Relaxed structures: amorphous Zr36Nb35Ti29 oxide

A learned potential made each cell by melting and quenching, and DFT then relaxed it at 0 K.

A cell of the glass, with its volume free (Nb12O70Ti9Zr11), relaxed in r2SCAN+rVV10:
102
Lattice="10.9676 0 0 0 10.9676 0 0 0 10.9676" pbc="T T T"
Ti 0.191 7.501 0.124
O 8.023 2.926 0.317
Zr 5.057 8.571 0.38
O 7.23 8.942 0.403
O 1.882 8.41 0.456
O 4.678 4.714 0.715
O 2.031 3.428 0.796
Zr 7.866 6.412 0.979
O 0.991 6.081 1.205
Ti 3.798 3.053 1.323
Zr 0.002 4.143 1.298
O 1.12 10.836 1.308
O 10.381 2.148 1.472
O 9.295 5.104 1.509
O 3.683 7.142 1.528
O 6.072 7.215 1.769
O 5.538 2.335 1.95
Ti 7.232 3.049 1.898
O 0.072 8.202 2.117
O 5.286 9.806 2.065
Nb 10.8 0.609 2.357
Nb 2.017 7.389 2.382
Zr 7.487 9.531 2.382
O 6.859 4.792 2.452
O 8.558 7.725 2.537
O 3.259 1.568 2.552
O 9.371 10.352 2.582
Zr 4.875 5.796 2.732
O 7.092 0.593 2.792
Zr 4.944 0.531 3.025
O 3.562 4.136 2.999
O 0.649 4.015 3.269
O 2.228 9.025 3.279
O 8.291 2.827 3.38
Nb 10.081 7.744 3.687
O 0.746 1.25 3.827
Zr 2.165 2.711 3.926
O 0.761 6.669 3.962
O 3.465 6.925 3.985
O 9.342 6.034 4.33
O 7.33 9.086 4.389
Ti 7.61 1.328 4.521
Zr 7.799 4.614 4.591
O 5.868 5.705 4.573
O 3.908 10.376 4.689
O 5.805 0.843 4.867
Nb 0.079 4.939 5.013
Nb 3.196 8.63 4.969
O 10.116 8.926 5.175
O 9.673 3.834 5.368
O 8.567 0.262 5.525
O 7.092 2.853 5.476
O 1.65 3.884 5.527
O 3.34 2.009 5.572
Ti 8.235 9.361 5.879
O 1.758 8.663 6.07
Ti 4.451 0.651 6.187
Ti 4.825 5.956 6.202
O 4.635 8.034 6.186
O 0.475 0.379 6.526
O 8.23 7.459 6.471
O 4.987 4.096 6.585
O 3.147 5.735 6.605
O 7.485 4.896 6.678
O 0.216 5.754 6.752
Zr 3.04 3.659 7.047
Nb 0.354 9.73 7.043
O 6.717 9.723 6.975
O 5.56 1.557 7.419
Nb 6.698 3.177 7.423
O 4.152 10.354 7.506
Ti 7.773 6.429 7.794
O 5.741 6.513 7.793
O 9.551 9.462 7.831
Nb 5.604 8.641 7.935
O 1.226 3.656 8.115
O 3.116 1.957 8.315
O 8.181 2.354 8.251
Nb 0.036 5.226 8.59
O 1.459 9.796 8.622
O 9.184 5.519 8.658
O 7.329 8.025 8.812
O 6.02 3.96 8.958
O 3.423 4.455 9.195
Zr 4.508 0.667 9.29
O 0.704 6.701 9.454
O 5.478 9.651 9.525
Nb 1.958 2.812 9.82
Zr 8.778 9.198 9.801
Nb 4.974 5.37 9.899
O 4.511 7.229 9.88
O 1.217 1.159 10.045
Ti 7.931 1.676 9.953
O 6.244 1.172 10.063
O 0.183 3.988 10.193
O 8.793 0.158 10.291
O 6.813 5.832 10.378
O 10.739 9.278 10.46
Nb 1.598 10.157 10.5
O 3.77 2.105 10.686
O 3.487 10.319 10.697
O 9.307 7.354 10.797

A cell of the glass, with its volume free (Nb10O67Ti9Zr12), relaxed in r2SCAN+rVV10:
98
Lattice="10.7125 0 0 0 10.7125 0 0 0 10.7125" pbc="T T T"
O 0.939 7.934 0.21
Nb 9.945 10.267 0.178
O 2.591 1.066 0.739
O 4.531 3.523 0.719
Ti 0.16 3.833 0.682
O 9.13 3.738 0.787
O 2.18 4.299 0.933
Nb 6.739 0.467 0.995
O 7.049 2.366 0.954
O 6.696 5.13 0.996
O 3.738 6.419 1.038
Zr 10.083 6.842 1.272
O 0.79 10.192 1.398
Ti 4.801 8.057 1.48
O 8.611 0.388 1.58
O 3.429 9.344 1.597
O 5.03 0.945 1.713
Ti 3.723 4.738 1.843
O 9.416 8.771 1.778
O 6.38 9.471 1.921
O 0.178 2.504 2.153
Zr 8.732 2.428 2.354
Nb 3.395 0.815 2.528
O 10.615 5.16 2.474
O 5.76 7.177 2.745
Nb 6.789 5.343 2.81
O 8.296 6.685 2.815
O 0.791 7.452 2.947
O 3.113 2.597 3.1
Zr 7.633 8.548 3.212
Zr 0.23 9.352 3.21
O 7.93 4.032 3.349
O 7.13 1.417 3.446
O 5.106 4.547 3.379
O 2.76 5.37 3.38
O 1.349 0.455 3.738
Ti 0.612 2.18 3.896
Nb 0.978 5.677 3.936
O 3.718 10.475 4.054
O 9.174 9.489 4.24
O 9.653 1.845 4.25
O 1.12 3.833 4.603
Zr 3.472 3.77 4.855
O 6.681 8.154 4.964
O 0.817 9.085 5.212
Nb 6.94 1.728 5.255
O 5.114 2.243 5.291
O 0.26 6.483 5.466
Zr 2.364 10.575 5.632
O 2.707 2.039 5.766
O 2.789 5.581 5.838
O 7.653 0.08 5.92
O 7.884 3.172 5.932
Zr 9.69 9.899 6.252
O 7.389 5.726 6.368
O 0.619 0.465 6.671
Nb 6.692 7.386 6.652
Ti 1.209 7.568 6.69
O 2.713 8.744 6.734
O 3.996 0.098 6.933
O 4.295 3.933 6.857
O 8.463 8.348 6.931
Nb 4.168 1.971 7.302
O 4.812 7.027 7.337
O 6.206 1.482 7.428
O 10.194 3.154 7.449
Nb 8.703 4.242 7.367
Ti 3.563 5.561 7.477
O 10.703 8.434 7.666
O 6.112 9.318 7.676
Ti 7.208 0.093 7.939
O 9.073 0.379 7.857
O 9.557 5.855 7.995
O 1.933 6.549 8.069
Zr 4.154 9.053 8.155
O 2.464 1.93 8.323
Zr 0.186 1.511 8.453
O 7.29 7.221 8.59
Ti 9.156 7.54 8.611
O 7.779 3.612 8.79
O 4.757 2.481 9.146
O 3.082 4.722 9.165
O 5.76 5.304 9.405
O 0.866 10.408 9.575
O 3.655 10.42 9.567
O 3.106 8.097 9.734
O 9.115 9.108 9.727
O 6.767 0.207 9.895
O 0.834 2.866 9.979
O 9.648 1.202 10.151
Zr 2.923 2.778 10.192
Zr 6.208 3.511 10.152
Zr 2.147 6.281 10.194
Ti 6.766 6.57 10.206
O 0.274 5.56 10.59
O 8.617 6.733 10.558
O 5.672 7.973 10.621
Nb 2.284 9.683 10.662

A cell of the glass, with its volume free (Nb12O70Ti9Zr11), relaxed in r2SCAN+rVV10:
102
Lattice="10.856 0 0 0 10.856 0 0 0 10.856" pbc="T T T"
O 7.433 1.636 0.072
O 4.778 0.098 0.205
O 1.626 2.424 0.24
Zr 0.413 8.947 0.24
Nb 6.458 8.277 0.282
Nb 3.586 9.595 0.352
Zr 10.718 3.393 0.456
O 6.833 4.497 0.555
O 2.317 7.927 0.624
O 4.542 2.671 0.88
O 7.59 7.134 1.004
O 7.197 10.024 1.017
O 9.655 9.833 1.131
Zr 6.067 1.238 1.36
O 2.836 4.374 1.38
O 0.04 7.301 1.442
Nb 1.955 6.163 1.482
O 4.97 8.405 1.574
O 9.637 3.649 2.213
O 3.285 9.928 2.311
Zr 7.717 4.502 2.407
Nb 3.635 3.153 2.645
O 3.707 6.365 2.596
O 0.828 5.227 2.683
Nb 8.544 9.971 2.756
O 7.065 0.45 3.049
O 6.692 2.885 2.952
O 4.613 1.469 3.093
O 9.13 6.074 3.121
O 1.75 7.714 3.209
Nb 3.657 8.196 3.211
O 2.187 2.334 3.314
Ti 10.825 7.146 3.375
O 6.606 5.891 3.502
O 9.538 0.361 3.577
O 7.279 8.764 3.64
O 1.143 10.823 3.616
O 9.653 8.469 3.768
Zr 3.027 0.373 3.974
O 4.331 4.133 4.042
Ti 10.354 4.427 3.967
Ti 7.924 7.163 4.139
O 5.117 7.754 4.438
O 8.478 4.181 4.531
Ti 4.907 5.82 4.501
Nb 6.476 1.56 4.605
O 3.318 9.339 4.818
O 0.115 5.893 4.912
Zr 0.156 0.923 4.997
O 10.787 3.004 5.012
O 5.257 0.295 5.194
O 3.157 6.392 5.282
O 7.975 0.907 5.504
O 2.155 0.897 5.75
O 6.513 3.031 5.947
O 7.927 6.633 5.937
O 5.732 5.302 5.988
Ti 7.717 4.607 6.103
Zr 4.974 9.178 6.149
O 10.3 10.336 6.25
O 1.732 4.222 6.487
O 0.907 7.859 6.543
O 6.968 9.396 6.568
O 4.08 2.355 6.69
Nb 2.034 6.13 6.694
Ti 8.44 10.519 6.844
O 9.188 4.07 7.032
Nb 0.125 3.532 7.242
O 0.186 1.667 7.321
Nb 5.035 3.771 7.331
Ti 3.076 0.853 7.372
O 5.326 7.634 7.446
O 3.762 5.182 7.617
O 9.145 8.796 7.617
O 4.211 10.363 7.553
Nb 0.217 9.123 7.67
O 0.319 5.614 7.916
Zr 7.368 7.772 7.927
O 1.572 10.427 8
O 6.934 4.5 8.107
O 2.651 7.294 8.159
O 8.249 0.562 8.324
O 2.738 1.819 8.918
O 8.7 6.518 8.978
Ti 4.171 6.793 8.954
O 0.381 3.31 9.12
O 4.971 3.271 9.104
Zr 0.823 1.145 9.446
O 0.227 7.811 9.404
Ti 10.523 6.026 9.485
O 10.428 10.215 9.517
O 6.284 6.686 9.633
O 7.36 9.094 9.559
Nb 7.481 5.13 9.797
O 4.516 8.438 9.978
O 3.675 5.555 10.174
Zr 8.513 0.067 10.292
Zr 3.331 3.47 10.317
O 9.301 4.647 10.354
O 10.03 1.594 10.685
O 1.889 10.399 10.746
O 0.929 5.331 10.786

A cell of the glass, with its volume free (Nb10O67Ti10Zr11), relaxed in r2SCAN+rVV10:
98
Lattice="10.6754 0 0 0 10.6754 0 0 0 10.6754" pbc="T T T"
O 10.609 9.629 0.003
O 9.887 1.624 0.138
O 6.804 2.065 0.299
Nb 3.334 8.439 0.328
O 2.483 10.441 0.269
Nb 0.688 3.621 0.434
O 4.281 1.835 0.494
Nb 8.307 0.88 0.69
O 5.759 4.131 0.72
O 1.908 5.073 0.844
O 9.71 4.287 0.917
O 7.188 6.343 0.924
O 10.175 7.287 1.125
Ti 2.67 1.246 1.377
O 5.806 0.034 1.549
Zr 5.308 5.972 1.613
O 4.752 8.116 1.674
O 2.079 8.404 1.741
Zr 8.802 5.848 1.844
O 8.787 10.097 1.825
O 1.74 2.957 2.09
Zr 5.637 2.338 2.15
Zr 0.06 9.218 2.274
O 1.105 0.278 2.493
O 7.754 1.526 2.65
O 4.561 4.218 2.707
O 3.442 6.31 2.88
O 3.876 1.619 2.951
Nb 2.434 4.61 2.97
Ti 5.403 9.409 2.951
O 7.184 8.729 3.179
O 3.592 9.92 3.214
O 8.62 4.45 3.411
O 0.856 5.418 3.426
O 6.413 6.033 3.408
O 9.15 7.062 3.517
O 10.023 2.275 3.759
Zr 2.916 8.037 3.814
Nb 7.939 10.483 3.766
O 0.87 8.26 3.88
O 6.331 2.997 3.987
O 9.791 10.084 3.987
O 5.918 0.102 4.116
Ti 0.41 0.967 4.239
Nb 8.305 3.019 4.483
Ti 7.528 7.242 4.477
O 4.979 8.224 4.559
O 3.026 4.25 4.7
Nb 3.68 0.64 4.753
O 2.113 1.546 4.817
Zr 5.395 4.685 4.771
Zr 0.063 6.674 4.963
O 8.056 1.041 5.283
O 2.32 6.922 5.494
O 7.761 8.863 5.56
O 2.988 9.68 5.66
O 7.238 4.102 5.846
O 6.328 6.428 5.805
O 0.006 0.551 5.945
O 4.724 1.656 5.945
O 8.834 6.572 5.926
O 9.567 3.006 6.14
O 0.554 5.098 6.155
Ti 2.694 4.939 6.505
O 0.103 8.117 6.531
O 4.5 4.862 6.59
Zr 5.644 8.314 6.584
Ti 9.32 1.155 6.988
Zr 2.228 8.37 7.141
Ti 6.103 1.216 7.178
Nb 8.97 8.365 7.213
O 6.078 10.158 7.241
O 2.003 3.479 7.303
Zr 7.513 5.436 7.378
Nb 0.057 3.805 7.478
O 7.695 1.812 7.705
O 4.1 8.053 7.685
O 7.259 7.521 7.832
O 9.14 10.101 7.802
O 2.316 6.173 7.959
O 9.258 4.819 8.108
O 10.562 1.903 8.256
O 1.568 9.905 8.272
O 6.403 4.322 8.683
O 9.633 7.517 8.848
O 5.267 1.545 8.852
O 0.846 4.453 9.408
O 3.695 4.16 9.453
Zr 0.828 0.457 9.567
Ti 2.569 5.598 9.678
Nb 5.326 3.327 9.758
O 1.857 7.617 9.879
O 4.633 9.478 10.026
O 7.417 10.475 10.082
Ti 0.031 7.893 10.185
Ti 5.635 0.254 10.352
O 1.724 2.051 10.483
O 3.974 6.545 10.62

A cell of the glass, with its volume free (Nb10O67Ti9Zr12), relaxed in r2SCAN+rVV10:
98
Lattice="10.8256 0 0 0 10.8256 0 0 0 10.8256" pbc="T T T"
Ti 9.729 3.933 0.211
O 0.342 5.284 0.243
O 3.506 9.082 0.44
O 8.329 9.675 0.398
Ti 6.141 5.8 0.543
O 1.198 10.414 0.516
O 0.257 2.678 0.693
O 10.724 7.89 0.747
Nb 8.137 1.092 0.948
O 4.488 6.444 0.95
O 8.853 5.444 1.082
Ti 3.023 7.421 1.12
O 8.564 2.924 1.406
Zr 1.71 4.065 1.526
Nb 7.414 8.286 1.514
O 6.196 4.292 1.842
O 9.704 0.389 1.944
Zr 0.709 1.01 1.913
O 3.626 4.166 1.945
O 6.889 0.817 2.184
O 1.8 6.177 2.189
O 6.92 6.553 2.163
Zr 10.46 6.489 2.251
O 6.154 9.138 2.454
O 8.966 8.235 2.623
O 4.166 0.17 2.79
O 1.857 2.433 2.824
O 10.67 4.394 2.79
Zr 8.052 4.568 2.803
O 2.947 8.306 2.849
Nb 4.808 4.482 3.268
O 1.116 10.586 3.507
Nb 2.966 10.023 3.733
O 9.014 6.036 3.8
O 4.146 6.05 3.946
Zr 6.072 10.665 3.872
O 0.307 7.386 4.053
O 4.241 3.013 4.295
O 8.775 3.295 4.408
O 6.594 4.509 4.367
Zr 2.319 6.889 4.375
Ti 10.554 3.835 4.623
Zr 9.237 8.053 4.672
O 6.645 1.542 4.794
Ti 2.542 2.547 4.849
O 1.673 4.517 4.771
O 0.437 2.176 5.044
O 7.587 9.672 4.975
O 4.575 9.998 5.074
O 2.596 0.675 5.197
O 2.446 8.767 5.287
O 10.061 9.733 5.472
Ti 0.478 0.264 5.646
Nb 7.041 3.141 5.624
O 10.444 4.713 6.308
O 2.724 6.413 6.342
O 8.963 6.944 6.329
O 2.727 2.944 6.583
Ti 8.292 10.469 6.607
O 5.642 3.835 6.708
Nb 3.333 9.991 6.731
Zr 1.667 4.69 6.895
O 9.879 0.89 6.977
O 8.235 3.674 7.005
O 1.41 10.514 7.022
O 7.115 0.893 7.274
O 4.563 8.422 7.293
Nb 8.777 5.487 7.429
O 4.187 0.537 7.512
O 6.953 5.932 7.748
O 7.905 9.114 7.674
O 1.08 6.4 8.181
O 3.359 4.858 8.325
Zr 3.134 7.115 8.267
O 1.05 3.382 8.409
Nb 5.321 4.66 8.414
Zr 6.287 8.169 8.573
O 2.684 9.204 8.619
Zr 10.583 1.799 8.679
Zr 5.802 0.948 8.87
O 4.786 2.837 8.881
Ti 2.803 2.693 9.08
O 9.462 5.988 9.12
O 4.917 6.592 9.061
O 1.671 1.114 9.239
O 10.512 8.696 9.283
O 5.73 9.822 9.361
O 9.355 3.243 9.458
Nb 0.224 6.893 9.797
O 6.366 4.593 9.995
O 9.83 0.54 10.08
Nb 2.786 10.392 10.13
O 4.009 0.891 10.246
O 7.182 1.399 10.217
O 2.189 7.069 10.271
O 2.601 3.43 10.599
O 6.895 7.433 10.585
Ti 10.156 9.689 10.76
